Relaxed structures: Ia-3 Lu2O3(110) on P2/c ScTaO4(110)

1 cell of Lu2O3(110) on 2 of ScTaO4(110), with [1-11] along [1-11]; the film is strained by +2.9% and −0.4% in the plane and −0.8% along its normal. The learned potential PET-MAD placed the film on the substrate, for up to three pairs of terminations. DFT then relaxed up to 6 Å on each side of the interface, with the rest of the substrate held and the rest of the film rigid, and the same atoms of each slab alone.

The interface (40 Lu, 140 O, 20 Sc and 20 Ta atoms), relaxed in r2SCAN+rVV10:
220
Lattice="4.9863 7.4342 0 -5.2306 7.4342 0 0 0 50.4" pbc="T T F"
O -3.867 8.332 7.402
O 1.242 8.332 7.402
O 1.822 4.347 7.466
O 1.7 11.781 7.466
Sc -3.513 6.354 8.035
Sc 1.596 6.354 8.035
Ta 1.345 2.64 8.146
Ta 1.223 10.075 8.146
O -0.383 3.022 8.559
O -0.506 10.456 8.559
O -1.757 6.916 8.657
O 3.352 6.916 8.657
O 0.611 6.033 9.793
O -2.998 9.793 9.78
O 2.11 9.793 9.78
O 0.489 13.467 9.793
Sc -1.083 3.192 10.43
Ta -1.082 6.923 10.382
Ta 4.027 6.922 10.382
Sc -1.205 10.627 10.43
O -0.229 1.213 10.63
O -0.351 8.648 10.63
O -1.994 5.03 10.664
O 3.115 5.03 10.664
O -2.727 7.324 11.435
O 2.382 7.324 11.435
O 0.668 3.717 11.481
O 0.546 11.152 11.481
Ta -3.637 5.409 11.696
Ta 1.472 5.409 11.696
Sc -3.735 9.116 11.695
Sc 1.373 9.116 11.695
O -0.158 6.382 12.226
O -0.28 13.817 12.226
O -2.011 10.109 12.35
O 3.097 10.109 12.35
O -2.885 5.328 13.424
O 2.223 5.328 13.424
O 0.538 1.627 13.524
O 0.415 9.061 13.524
Ta -1.094 2.616 14.059
Sc -1.155 6.332 14.06
Sc 3.953 6.332 14.06
Ta -1.216 10.05 14.059
O -0.331 4.335 14.264
O -2.139 8.148 14.297
O 2.97 8.148 14.297
O -0.453 11.769 14.264
O -2.848 10.414 15.123
O 2.261 10.414 15.123
O -4.533 6.793 15.156
O 0.575 6.793 15.156
Sc 1.399 4.796 15.36
Ta -3.77 8.512 15.361
Ta 1.338 8.512 15.361
Sc 1.277 12.23 15.36
O -0.171 2.066 15.896
O -0.293 9.5 15.896
O -1.979 5.8 15.996
O 3.13 5.8 15.996
O -3.007 8.429 17.09
O 2.101 8.429 17.09
O 0.415 4.729 17.19
O 0.293 12.163 17.19
Sc -1.155 1.999 17.726
Ta -1.216 5.717 17.725
Sc -1.277 9.433 17.726
Ta -1.338 13.151 17.725
O -0.453 7.436 17.93
O 4.655 7.436 17.93
O -2.139 3.815 17.963
O -2.261 11.249 17.963
O 0.575 2.46 18.822
O -2.848 6.082 18.789
O 2.261 6.082 18.789
O 0.453 9.895 18.822
Ta 1.338 4.179 19.026
Sc -3.831 7.897 19.026
Sc 1.277 7.897 19.026
Ta 1.216 11.614 19.026
O -0.293 5.168 19.562
O -0.415 12.602 19.562
O -2.101 8.901 19.662
O 3.007 8.901 19.662
O 1.973 11.531 20.749
O 2.077 4.092 20.77
O 0.263 7.794 20.833
O -4.793 7.848 20.867
Sc -1.3 5.152 21.326
Ta -1.335 8.829 21.381
Ta 3.786 8.841 21.383
Sc -1.399 12.511 21.413
O -0.484 3.135 21.631
O 2.878 6.901 21.645
O -2.281 6.957 21.628
O -0.555 10.542 21.604
O 2.128 9.159 22.402
O 0.388 5.537 22.524
O -2.937 9.19 22.497
O 0.312 13.024 22.489
Sc 1.277 3.551 22.746
Ta 1.237 7.235 22.674
Ta -3.895 7.283 22.73
Sc 1.16 10.968 22.726
O -0.232 0.922 23.218
O -2.207 4.798 23.201
O -0.378 8.291 23.202
O 2.972 4.55 23.345
O 1.862 7.17 24.411
O -3.154 7.196 24.53
O 0.179 10.944 24.525
O 0.36 3.613 24.68
Ta -1.319 4.507 24.796
O 2.855 10.173 24.886
Sc -1.323 8.196 24.957
Sc 3.62 8.22 24.99
Ta -1.464 11.83 25.082
O -0.899 13.676 25.087
O -2.248 9.976 25.302
O -0.595 6.209 25.392
O -2.537 4.745 26.338
Lu -4.122 6.358 26.34
O 2.276 4.828 26.442
Lu 1.235 10.241 26.406
O 0.143 0.943 26.571
Lu 1.294 2.814 26.559
O 2.39 8.407 26.58
Lu 1.141 6.739 26.668
O -0.267 8.577 26.669
O -0.262 11.919 26.886
O -2.972 6.74 28.158
Lu 3.656 8.74 28.206
O -2.522 10.062 28.229
O -0.084 3.256 28.252
Lu -1.677 4.808 28.368
O -0.145 6.32 28.445
Lu -1.81 12.158 28.396
O 2.136 10.335 28.466
O 2.688 6.758 28.56
Lu -1.353 8.231 28.564
O -0.22 12.29 29.839
O -0.114 0.88 29.936
Lu 1.283 2.63 29.917
Lu 1.205 6.608 30.139
O 0.215 8.633 30.056
Lu -3.907 6.632 30.159
O 2.192 4.585 30.256
O -2.456 4.949 30.378
Lu 1.11 10.608 30.362
O -2.587 8.376 30.452
Lu -1.456 12.448 31.709
O 0.262 2.981 31.784
O -0.273 6.39 31.79
O 2.532 6.932 31.876
Lu -1.023 8.475 31.948
Lu 4.052 8.484 31.938
O 2.467 9.999 32.003
O -0.343 10.588 32.105
O 0.062 13.984 32.093
Lu -1.302 4.501 32.167
O -2.615 8.58 33.425
O 2.667 4.605 33.515
Lu 1.198 6.373 33.516
O -2.897 4.923 33.636
Lu 1.267 2.905 33.737
Lu 1.144 10.338 33.736
O 0.196 8.319 33.837
O -0.134 1.205 33.961
O -0.084 4.658 34.048
Lu -3.895 6.87 33.958
Lu -1.395 8.743 35.307
O 2.22 6.699 35.381
O 2.631 10.092 35.369
Lu -1.675 4.769 35.526
O -0.179 10.676 35.469
Lu -1.762 12.193 35.536
O -0.246 13.745 35.598
O -2.425 6.853 35.684
O -2.96 10.26 35.691
Lu 3.744 8.232 35.763
O -0.104 4.854 37.013
O -0.246 8.319 37.095
Lu 1.175 10.078 37.096
O 0.338 1.19 37.248
Lu -3.904 6.624 37.327
Lu 1.206 6.623 37.328
O -2.918 4.62 37.407
Lu 1.234 3.169 37.556
O 2.655 4.926 37.559
O 2.513 8.39 37.642
Lu -1.315 5.013 38.914
O 0.129 10.438 38.974
O -0.415 13.808 38.969
O -2.587 6.947 39.075
Lu -1.054 8.478 39.114
Lu 4.08 8.488 39.143
O -2.638 9.998 39.185
O -0.216 3.144 39.284
O 0.231 6.546 39.323
Lu -1.446 11.917 39.336
O 2.47 8.644 40.646
O -2.496 4.618 40.673
Lu -3.953 6.4 40.734
O 2.192 4.898 40.878
O 0.294 0.882 41.027
Lu 1.093 10.355 41.015
Lu 1.259 2.84 41.061
O -0.315 8.622 41.157
Lu 1.2 6.86 41.302
O -0.253 12.118 41.307
O -0.215 3.254 42.482
Lu 3.596 8.843 42.458
Lu -1.69 4.758 42.634
O -2.935 6.692 42.583
Lu -1.856 12.217 42.597
O -2.386 10.13 42.678
O -0.224 6.396 42.8
O 2.91 6.827 42.832
Lu -1.498 8.139 42.807
O 2.082 10.339 42.913

The strained slab of Ia-3 Lu2O3(110) alone (40 Lu and 60 O atoms), relaxed in r2SCAN+rVV10:
100
Lattice="4.9863 7.4342 0 -5.2306 7.4342 0 0 0 30.24" pbc="T T F"
O -2.468 4.668 6.924
O 2.471 8.625 6.858
O 1.883 4.913 7.125
Lu -3.886 6.243 7.083
O 0.552 0.866 7.186
Lu 1.215 10.3 7.239
Lu 1.329 2.896 7.284
Lu 1.264 6.96 7.416
O -0.18 8.655 7.421
O -0.171 12.127 7.468
Lu 3.801 8.695 8.526
O -2.476 10.106 8.745
O -0.027 3.185 8.805
O -2.868 6.649 8.809
Lu -1.812 12.229 8.819
Lu -1.6 4.762 8.89
O -0.116 6.334 9.025
O 2.675 6.879 9.029
Lu -1.319 8.218 9.129
O 2.211 10.263 9.08
O -0.231 12.293 10.382
O -0.107 0.869 10.454
Lu 1.309 2.617 10.503
O 0.223 8.63 10.64
Lu -3.897 6.611 10.729
Lu 1.22 6.623 10.716
O 2.205 4.621 10.763
O -2.44 4.918 10.939
Lu 1.129 10.608 10.931
O -2.589 8.399 11.018
O 0.273 2.976 12.335
O -0.262 6.385 12.341
Lu -1.445 12.444 12.26
O 2.543 6.928 12.428
Lu -1.012 8.47 12.499
Lu 4.063 8.479 12.489
O 2.478 9.994 12.555
O 0.073 13.979 12.644
Lu -1.292 4.496 12.718
O -0.332 10.583 12.656
O -2.604 8.575 13.976
O 2.677 4.6 14.066
Lu 1.209 6.368 14.067
O -2.887 4.919 14.187
Lu 1.278 2.9 14.288
Lu 1.155 10.334 14.287
O 0.207 8.314 14.388
O -0.123 1.2 14.512
Lu -3.884 6.866 14.509
O -0.073 4.653 14.599
O 2.231 6.694 15.932
Lu -1.384 8.739 15.858
O 2.641 10.087 15.92
O -0.168 10.671 16.02
Lu -1.664 4.764 16.077
Lu -1.751 12.188 16.088
O -0.235 13.74 16.149
O -2.414 6.848 16.235
O -2.949 10.255 16.242
Lu 3.755 8.227 16.314
O -0.093 4.849 17.564
O -0.235 8.315 17.646
Lu 1.186 10.073 17.647
O 0.349 1.185 17.799
Lu -3.893 6.619 17.878
Lu 1.217 6.619 17.879
O -2.907 4.616 17.958
Lu 1.244 3.165 18.107
O 2.666 4.921 18.11
O 2.524 8.386 18.193
Lu -1.304 5.008 19.465
O 0.14 10.433 19.525
O -0.404 13.803 19.52
O -2.576 6.943 19.626
Lu -1.043 8.473 19.665
Lu 4.091 8.484 19.694
O -2.627 9.993 19.736
O -0.205 3.14 19.836
O 0.242 6.541 19.874
Lu -1.435 11.912 19.887
O -2.485 4.613 21.224
O 2.481 8.639 21.197
Lu -3.942 6.395 21.285
O 2.203 4.893 21.43
O 0.305 0.877 21.578
Lu 1.27 2.835 21.612
Lu 1.104 10.35 21.566
O -0.305 8.617 21.708
Lu 1.21 6.855 21.853
O -0.242 12.113 21.858
O -0.204 3.249 23.034
Lu 3.607 8.838 23.009
O -2.924 6.688 23.134
Lu -1.845 12.212 23.148
Lu -1.679 4.753 23.185
O -2.375 10.125 23.229
O -0.213 6.391 23.351
O 2.921 6.823 23.383
Lu -1.487 8.134 23.358
O 2.093 10.334 23.464

The interface (40 Lu, 140 O, 20 Sc and 20 Ta atoms), relaxed in r2SCAN+rVV10:
220
Lattice="4.9863 7.4342 0 -5.2306 7.4342 0 0 0 50.4" pbc="T T F"
O -3.867 8.332 7.319
O 1.242 8.332 7.319
O 1.822 4.347 7.383
O 1.7 11.781 7.383
Sc -3.513 6.354 7.952
Sc 1.596 6.354 7.952
Ta 1.345 2.64 8.063
Ta 1.223 10.075 8.063
O -0.383 3.022 8.475
O -0.506 10.456 8.475
O -1.757 6.916 8.573
O 3.352 6.916 8.573
O 0.611 6.033 9.71
O -2.998 9.793 9.697
O 2.11 9.793 9.697
O 0.489 13.467 9.71
Sc -1.083 3.192 10.347
Ta -1.082 6.923 10.299
Ta 4.027 6.922 10.299
Sc -1.205 10.627 10.347
O -0.229 1.213 10.547
O -0.351 8.648 10.547
O -1.994 5.03 10.581
O 3.115 5.03 10.581
O 0.668 3.717 11.398
O -2.727 7.324 11.351
O 2.382 7.324 11.351
O 0.546 11.152 11.398
Ta -3.637 5.409 11.613
Ta 1.472 5.409 11.613
Sc -3.735 9.116 11.612
Sc 1.373 9.116 11.612
O -0.158 6.382 12.143
O -0.28 13.817 12.143
O -2.011 10.109 12.267
O 3.097 10.109 12.267
O -2.885 5.328 13.341
O 2.223 5.328 13.341
O 0.538 1.627 13.441
O 0.415 9.061 13.441
Ta -1.094 2.616 13.976
Sc -1.155 6.332 13.977
Sc 3.953 6.332 13.977
Ta -1.216 10.05 13.976
O -0.331 4.335 14.181
O -2.139 8.148 14.214
O 2.97 8.148 14.214
O -0.453 11.769 14.181
O -2.848 10.414 15.04
O 2.261 10.414 15.04
O -4.533 6.793 15.073
O 0.575 6.793 15.073
Sc 1.399 4.796 15.277
Ta -3.77 8.512 15.277
Ta 1.338 8.512 15.277
Sc 1.277 12.23 15.277
O -0.171 2.066 15.813
O -0.293 9.5 15.813
O -1.979 5.8 15.913
O 3.13 5.8 15.913
O -3.007 8.429 17.006
O 2.101 8.429 17.006
O 0.415 4.729 17.107
O 0.293 12.163 17.107
Sc -1.155 1.999 17.643
Ta -1.216 5.717 17.642
Sc -1.277 9.433 17.643
Ta -1.338 13.151 17.642
O -0.453 7.436 17.847
O 4.655 7.436 17.847
O -2.139 3.815 17.88
O -2.261 11.249 17.88
O 0.575 2.46 18.738
O -2.848 6.082 18.706
O 2.261 6.082 18.706
O 0.453 9.895 18.738
Ta 1.338 4.179 18.943
Sc -3.831 7.897 18.942
Sc 1.277 7.897 18.942
Ta 1.216 11.614 18.943
O -0.293 5.168 19.479
O -0.415 12.602 19.479
O -2.101 8.901 19.579
O 3.007 8.901 19.579
O 2.114 4.072 20.663
O 0.276 7.831 20.746
O 1.958 11.524 20.685
O -4.838 7.834 20.761
Sc -1.296 5.108 21.309
Ta -1.316 8.83 21.299
Ta 3.745 8.852 21.322
Sc -1.416 12.552 21.258
O -0.438 3.111 21.527
O 2.832 6.935 21.508
O -2.276 6.918 21.567
O -0.577 10.547 21.552
O 0.44 5.568 22.354
O 2.13 9.194 22.383
O 0.283 12.952 22.411
O -2.93 9.138 22.454
Sc 1.31 3.557 22.616
Ta -3.972 7.249 22.559
Ta 1.224 7.254 22.606
Sc 1.179 11.006 22.69
O -0.34 0.831 23.143
O -0.344 8.332 23.119
O -2.103 4.636 23.242
O 2.995 4.715 23.169
O -3.374 7.119 24.337
O 1.952 7.069 24.331
O 0.462 3.675 24.421
Sc -1.732 8.174 24.652
O 0.288 11.02 24.663
Ta -1.391 11.906 24.81
Ta -1.216 4.47 24.936
O -2.217 10.148 24.914
Sc 3.643 8.15 25.033
O -0.684 6.378 25.116
O 3.024 10.098 25.071
O -0.72 13.636 25.299
O -2.729 4.865 26.321
Lu 1.09 6.297 26.314
Lu 1.477 2.775 26.416
O 2.698 4.731 26.477
O -2.466 8.243 26.516
Lu 1.467 10.238 26.519
O 0.015 1.181 26.552
Lu -4.003 6.734 26.606
O 2.187 8.13 26.726
O -0.058 4.343 26.754
O -0.199 10.189 27.914
O -0.026 6.759 28.112
Lu -1.463 4.98 28.182
O -0.625 13.819 28.238
Lu 3.672 8.388 28.3
Lu -1.527 8.412 28.369
O 2.607 10.41 28.383
O -2.954 10.149 28.503
Lu -1.526 11.869 28.519
O -2.837 6.619 28.614
Lu 1.053 10.017 29.864
O 0.12 1.214 29.957
O -0.403 4.632 29.987
O 2.316 8.11 30.031
Lu -4.386 6.557 30.091
Lu 0.795 6.57 30.116
O 2.36 5.032 30.152
O -0.092 11.866 30.234
Lu 1.147 3.108 30.317
O -0.45 8.505 30.279
O -2.778 6.454 31.582
Lu 3.626 8.66 31.673
O 2.157 10.428 31.672
O -2.495 10.11 31.793
Lu -1.43 4.694 31.894
Lu -1.551 12.129 31.893
O -0.603 14.148 31.994
O -0.028 6.394 32.117
Lu -1.498 8.163 32.114
O -0.078 2.941 32.205
O 2.193 4.941 33.526
Lu -3.998 6.29 33.464
O 2.604 8.335 33.538
O -0.227 11.791 33.626
Lu 1.512 2.83 33.683
Lu 1.355 10.274 33.693
O -2.433 4.774 33.848
O -2.968 8.18 33.841
O -0.161 8.722 33.755
Lu 1.08 6.801 33.92
O -0.058 2.745 35.169
Lu -1.581 12.39 35.253
O -0.161 14.148 35.252
O -0.5 6.409 35.405
Lu -1.489 8.409 35.484
Lu 3.618 8.41 35.484
O -2.475 10.413 35.563
Lu -1.396 4.43 35.713
O 2.169 10.107 35.715
O 2.311 6.643 35.799
Lu 1.171 2.585 37.046
O -0.012 8.644 37.127
O -0.547 12.052 37.121
O -2.816 8.101 37.214
O -2.751 5.034 37.341
Lu -4.337 6.55 37.275
Lu 0.739 6.558 37.285
O -0.347 1.05 37.43
O 0.059 4.446 37.442
Lu 1.018 10.533 37.504
O 2.326 6.459 38.762
Lu -1.491 8.664 38.882
O -2.97 10.407 38.872
O 2.622 10.107 38.994
Lu -1.44 4.692 39.087
Lu -1.549 12.119 39.075
O -0.498 6.717 39.174
Lu 3.608 8.144 39.283
O -0.132 13.829 39.34
O -0.177 10.377 39.42
Lu 1.056 6.283 40.692
O -2.55 8.322 40.746
O -0.102 4.376 40.79
O -2.915 4.949 40.779
Lu 1.438 2.829 40.945
O -0.081 1.242 41.021
O 2.669 4.747 41.016
Lu 1.406 10.283 41.011
O 2.145 8.175 41.052
Lu -4.102 6.746 41.327
Lu -1.505 5.034 42.427
O -0.088 6.748 42.408
O -0.22 10.229 42.382
Lu -1.548 8.38 42.603
Lu 3.548 8.4 42.557
O -2.056 2.973 42.736
O -0.844 13.836 42.724
Lu -1.54 11.761 42.762
O -2.939 10.158 42.922
O -2.76 6.656 42.998

The strained slab of Ia-3 Lu2O3(110) alone (40 Lu and 60 O atoms), relaxed in r2SCAN+rVV10:
100
Lattice="4.9863 7.4342 0 -5.2306 7.4342 0 0 0 30.24" pbc="T T F"
O -3.155 4.898 6.947
O -2.461 8.436 6.854
O 0.005 4.421 7.008
Lu 1.234 6.174 6.97
Lu 1.527 2.8 7.138
O 2.042 8.184 7.103
Lu 1.462 10.264 7.146
O 2.688 4.759 7.189
O 0.105 1.287 7.254
Lu -3.921 6.896 7.307
O -0.138 10.193 8.419
Lu -1.448 4.946 8.454
O -0.007 6.7 8.56
Lu -1.44 8.425 8.726
Lu 3.636 8.351 8.689
O -0.584 13.84 8.723
O 2.634 10.386 8.838
Lu -1.473 11.885 9.005
O -2.77 6.713 9.077
O -2.873 10.102 9.072
O 0.092 1.218 10.425
O -0.447 4.618 10.389
Lu 1.062 9.997 10.374
O 2.292 8.101 10.513
O 2.359 5.033 10.628
Lu 0.776 6.547 10.586
Lu -4.365 6.587 10.585
O -0.457 8.494 10.719
O -0.044 11.884 10.74
Lu 1.133 3.102 10.797
O -2.772 6.454 12.047
Lu 3.632 8.661 12.137
O 2.163 10.429 12.137
O -2.489 10.11 12.257
Lu -1.424 4.695 12.359
Lu -1.545 12.13 12.357
O -0.597 14.149 12.458
O -0.022 6.394 12.582
Lu -1.492 8.163 12.579
O -0.072 2.942 12.67
Lu -3.992 6.29 13.928
O 2.199 4.942 13.99
O 2.61 8.335 14.003
Lu 1.518 2.83 14.147
O -0.221 11.792 14.091
O -0.155 8.723 14.219
Lu 1.361 10.275 14.158
O -2.427 4.774 14.313
O -2.962 8.181 14.306
Lu 1.086 6.801 14.385
O -0.052 2.746 15.634
Lu -1.575 12.39 15.717
O -0.155 14.149 15.716
O -0.494 6.409 15.87
Lu -1.483 8.41 15.948
Lu 3.624 8.41 15.949
O -2.469 10.413 16.028
Lu -1.39 4.43 16.177
O 2.175 10.108 16.18
O 2.317 6.644 16.264
Lu 1.177 2.585 17.511
O -0.006 8.644 17.591
O -0.541 12.053 17.585
Lu -4.331 6.55 17.74
Lu 0.745 6.559 17.75
O -2.81 8.101 17.678
O -2.745 5.035 17.805
O -0.341 1.05 17.894
O 0.065 4.446 17.906
Lu 1.024 10.533 17.968
O 2.332 6.46 19.226
Lu -1.485 8.664 19.346
O -2.964 10.407 19.337
O 2.628 10.107 19.458
Lu -1.543 12.12 19.539
Lu -1.434 4.692 19.551
O -0.492 6.718 19.638
Lu 3.614 8.145 19.747
O -0.126 13.83 19.804
O -0.171 10.377 19.884
O -2.909 4.95 21.243
Lu 1.062 6.283 21.156
O -2.544 8.322 21.21
O -0.096 4.376 21.254
Lu 1.444 2.83 21.409
O -0.075 1.242 21.486
O 2.675 4.748 21.48
O 2.151 8.176 21.517
Lu 1.412 10.284 21.476
Lu -4.096 6.746 21.791
O -0.214 10.23 22.846
Lu -1.499 5.035 22.892
O -0.082 6.748 22.872
Lu 3.554 8.401 23.022
Lu -1.542 8.38 23.067
O -2.05 2.974 23.2
Lu -1.534 11.761 23.226
O -0.838 13.837 23.188
O -2.933 10.158 23.386
O -2.755 6.656 23.463
